Relaxed crystal structures

Sr3GaSb3 (P21/c), relaxed in r2SCAN+rVV10:
{"group": "P2_1/c", "cell": {"a": 11.739, "b": 14.505, "c": 13.486, "beta": 124.99}, "sites": [["Sr", "4e", 0.079, 0.0674, 0.1644], ["Sr", "4e", 0.1366, 0.7496, 0.6588], ["Sr", "4e", 0.139, 0.0711, 0.6817], ["Sr", "4e", 0.3517, 0.5756, 0.0242], ["Sr", "4e", 0.381, 0.5953, 0.5382], ["Sr", "4e", 0.4029, 0.2174, 0.5906], ["Ga", "4e", 0.1289, 0.2451, 0.3215], ["Ga", "4e", 0.3717, 0.0909, 0.1885], ["Sb", "4e", 0.1101, 0.7414, 0.8996], ["Sb", "4e", 0.1147, 0.0905, 0.426], ["Sb", "4e", 0.1547, 0.0994, 0.9492], ["Sb", "4e", 0.3513, 0.5673, 0.7747], ["Sb", "4e", 0.3659, 0.2377, 0.3197], ["Sb", "4e", 0.3913, 0.5931, 0.2959]]}

Ba3GaN3 (P63/m), relaxed in r2SCAN+rVV10:
{"group": "P6_3/m", "cell": {"a": 7.943, "c": 5.748}, "sites": [["Ba", "6h", 0.3612, 0.2891, 0.25], ["Ga", "2c", "1/3", "2/3", 0.25], ["N", "6h", 0.1065, 0.4154, 0.25]]}

Sr3AlN3 (Cmce), relaxed in r2SCAN+rVV10:
{"group": "Cmce", "cell": {"a": 15.629, "b": 5.738, "c": 10.3}, "sites": [["Sr", "16g", 0.18, 0.3491, 0.1341], ["Sr", "8f", 0, 0.1282, 0.3361], ["Al", "8d", 0.0833, 0, 0], ["N", "16g", 0.3468, 0.3136, 0.1151], ["N", "8f", 0, 0.1974, 0.0856]]}

Ba3AlN3 (P21/c), relaxed in r2SCAN+rVV10:
{"group": "P2_1/c", "cell": {"a": 7.703, "b": 6.639, "c": 10.637, "beta": 95.3}, "sites": [["Ba", "4e", 0.0374, 0.1368, 0.157], ["Ba", "4e", 0.3691, 0.6791, 0.7962], ["Ba", "4e", 0.3475, 0.1826, 0.9385], ["Al", "4e", 0.1472, 0.5824, 0.0654], ["N", "4e", 0.1026, 0.0511, 0.4045], ["N", "4e", 0.2406, 0.6504, 0.5447], ["N", "4e", 0.2914, 0.0565, 0.6963]]}

Ba3AlN3 (P21/c), relaxed in r2SCANh:
{"group": "P2_1/c", "cell": {"a": 7.746, "b": 6.673, "c": 10.65, "beta": 95.58}, "sites": [["Ba", "4e", 0.0374, 0.1403, 0.1574], ["Ba", "4e", 0.3687, 0.6797, 0.7947], ["Ba", "4e", 0.3442, 0.1815, 0.9388], ["Al", "4e", 0.1469, 0.5824, 0.0652], ["N", "4e", 0.1018, 0.0512, 0.4048], ["N", "4e", 0.2386, 0.6506, 0.5454], ["N", "4e", 0.2915, 0.0551, 0.6964]]}

Sr3AlN3 (P21/c), relaxed in r2SCAN+rVV10:
{"group": "P2_1/c", "cell": {"a": 7.257, "b": 6.398, "c": 10.18, "beta": 94.05}, "sites": [["Sr", "4e", 0.0581, 0.1403, 0.1509], ["Sr", "4e", 0.3564, 0.7034, 0.7999], ["Sr", "4e", 0.3639, 0.2009, 0.9299], ["Al", "4e", 0.1551, 0.5856, 0.0606], ["N", "4e", 0.1001, 0.0426, 0.3905], ["N", "4e", 0.251, 0.6378, 0.533], ["N", "4e", 0.3232, 0.0666, 0.6779]]}

Sr3GaN3 (P21/c), relaxed in r2SCAN+rVV10:
{"group": "P2_1/c", "cell": {"a": 7.366, "b": 6.402, "c": 10.198, "beta": 93.93}, "sites": [["Sr", "4e", 0.0641, 0.149, 0.1485], ["Sr", "4e", 0.3511, 0.71, 0.7982], ["Sr", "4e", 0.3691, 0.2093, 0.931], ["Ga", "4e", 0.1612, 0.5908, 0.0598], ["N", "4e", 0.099, 0.041, 0.384], ["N", "4e", 0.2559, 0.6254, 0.5288], ["N", "4e", 0.3379, 0.0709, 0.673]]}

Ba3GaN3 (P21/c), relaxed in r2SCAN+rVV10:
{"group": "P2_1/c", "cell": {"a": 7.843, "b": 6.657, "c": 10.597, "beta": 94.83}, "sites": [["Ba", "4e", 0.0372, 0.1443, 0.1568], ["Ba", "4e", 0.3666, 0.6826, 0.7946], ["Ba", "4e", 0.3489, 0.1881, 0.9406], ["Ga", "4e", 0.1533, 0.5861, 0.0663], ["N", "4e", 0.1035, 0.0483, 0.3989], ["N", "4e", 0.2442, 0.6383, 0.5434], ["N", "4e", 0.3004, 0.0602, 0.698]]}

Sr3AlN3 (P63/m), relaxed in r2SCAN+rVV10:
{"group": "P6_3/m", "cell": {"a": 7.563, "c": 5.358}, "sites": [["Sr", "6h", 0.3586, 0.2838, 0.25], ["Al", "2c", "1/3", "2/3", 0.25], ["N", "6h", 0.1049, 0.4098, 0.25]]}

Sr3AlN3 (C2/m), relaxed in r2SCAN+rVV10:
{"group": "C2/m", "cell": {"a": 6.951, "b": 10.815, "c": 6.342, "beta": 100.7}, "sites": [["Sr", "4g", 0, 0.2463, 0], ["Sr", "4h", 0, 0.1837, 0.5], ["Sr", "4i", 0.6194, 0, 0.3438], ["Al", "4i", 0.1733, 0, 0.1397], ["N", "8j", 0.3072, 0.1435, 0.2688], ["N", "4i", 0.9036, 0, 0.1743]]}

Sr3AlN3 (P21/c), relaxed in r2SCAN+rVV10:
{"group": "P2_1/c", "cell": {"a": 8.696, "b": 11.956, "c": 11.604, "beta": 129.6}, "sites": [["Sr", "4e", 0.0544, 0.0006, 0.1743], ["Sr", "4e", 0.0653, 0.745, 0.5653], ["Sr", "4e", 0.1291, 0.0482, 0.6709], ["Sr", "4e", 0.3909, 0.5888, 0.0449], ["Sr", "4e", 0.3722, 0.6341, 0.4644], ["Sr", "4e", 0.4593, 0.1862, 0.6649], ["Al", "4e", 0.1461, 0.2329, 0.3062], ["Al", "4e", 0.3579, 0.0847, 0.129], ["N", "4e", 0.1194, 0.7077, 0.8502], ["N", "4e", 0.1608, 0.1008, 0.417], ["N", "4e", 0.2666, 0.1389, 0.94], ["N", "4e", 0.268, 0.5597, 0.6187], ["N", "4e", 0.2666, 0.1953, 0.2156], ["N", "4e", 0.3593, 0.6079, 0.237]]}
